Relaxed structures: Im-3m Nb(100) on Pnma SrY2O4(001)

3 cells of Nb(100) on 1 of SrY2O4(001), with [001] along [010]; the film is strained by +3.3% and +1.5% in the plane and −2.6% along its normal. The learned potential PET-MAD placed the film on the substrate, for up to three pairs of terminations. DFT then relaxed up to 6 Å on each side of the interface, with the rest of the substrate held and the rest of the film rigid, and the same atoms of each slab alone.

The interface (Nb21O32Sr8Y16), relaxed in r2SCAN+rVV10:
77
Lattice="3.4038 0 0 0 10.0304 0 0 0 48" pbc="T T F"
O 0.852 9.714 7.173
O 2.553 2.806 7.759
Sr 0.849 7.52 7.927
Y 2.554 0.623 8.101
Y 0.851 3.994 8.312
O 2.548 5.667 8.408
O 2.552 8.536 9.43
O 0.85 1.187 9.794
O 0.85 4.256 10.457
Y 2.552 5.8 10.855
Y 0.851 9.237 10.865
Sr 2.552 2.4 11.247
O 0.849 7.079 11.657
O 2.553 9.882 12.099
O 2.553 4.866 12.897
O 0.851 2.122 13.382
Sr 2.553 7.5 13.687
Y 2.553 0.778 14.141
Y 0.851 4.243 14.155
O 0.851 9.28 14.548
O 0.851 6.284 15.238
O 2.553 3.746 15.703
O 2.553 0.751 16.392
Y 2.553 5.788 16.785
Y 0.851 9.252 16.799
Sr 0.851 2.53 17.253
O 2.553 7.908 17.558
O 0.851 5.164 18.043
O 0.851 0.149 18.841
O 2.553 2.893 19.327
Sr 0.851 7.545 19.631
Y 2.553 0.772 20.1
Y 0.851 4.237 20.085
O 2.553 5.766 20.492
O 2.553 8.762 21.182
O 0.851 1.269 21.647
O 0.851 4.264 22.337
Y 2.553 5.794 22.743
Y 0.851 9.258 22.729
Sr 2.553 2.485 23.197
O 0.851 7.137 23.502
O 2.553 9.882 23.988
O 2.587 4.832 24.718
O 0.847 2.064 25.264
Sr 2.577 7.508 25.575
Y 0.892 4.211 25.95
Y 2.533 0.747 26.064
O 0.827 9.274 26.525
O 0.932 6.238 27.04
O 2.594 3.693 27.431
O 2.494 0.71 28.393
Y 2.693 5.74 28.549
Y 0.781 9.242 28.829
Sr 0.795 2.546 28.955
O 2.484 7.847 29.321
O 1.003 4.816 29.665
Nb 1.959 4.618 31.467
Nb 2.339 7.675 31.458
Nb 2.288 1.099 31.636
Nb 0.551 2.84 32.926
Nb 0.63 9.451 32.864
Nb 0.546 6.16 33.064
Nb 2.333 1.126 34.6
Nb 2.276 4.46 34.638
Nb 2.339 7.868 34.615
Nb 0.639 2.816 36.2
Nb 0.639 6.16 36.2
Nb 0.639 9.503 36.2
Nb 2.342 1.145 37.821
Nb 2.342 4.489 37.821
Nb 2.342 7.832 37.821
Nb 0.637 2.814 39.46
Nb 0.637 6.157 39.46
Nb 0.637 9.501 39.46
Nb 2.336 1.139 40.864
Nb 2.336 4.482 40.864
Nb 2.336 7.826 40.864

The strained slab of Im-3m Nb(100) alone (Nb21), relaxed in r2SCAN+rVV10:
21
Lattice="3.4038 0 0 0 10.0304 0 0 0 22.4" pbc="T T F"
Nb 2.394 1.045 6.603
Nb 2.393 4.387 6.602
Nb 2.393 7.73 6.603
Nb 0.694 2.72 7.96
Nb 0.695 6.063 7.959
Nb 0.694 9.407 7.959
Nb 2.399 1.051 9.613
Nb 2.399 4.394 9.613
Nb 2.4 7.738 9.613
Nb 0.701 2.726 11.198
Nb 0.701 6.069 11.198
Nb 0.701 9.413 11.198
Nb 2.404 1.055 12.819
Nb 2.404 4.399 12.819
Nb 2.404 7.742 12.819
Nb 0.699 2.724 14.458
Nb 0.699 6.067 14.458
Nb 0.699 9.411 14.458
Nb 2.398 1.049 15.862
Nb 2.398 4.392 15.862
Nb 2.398 7.736 15.862
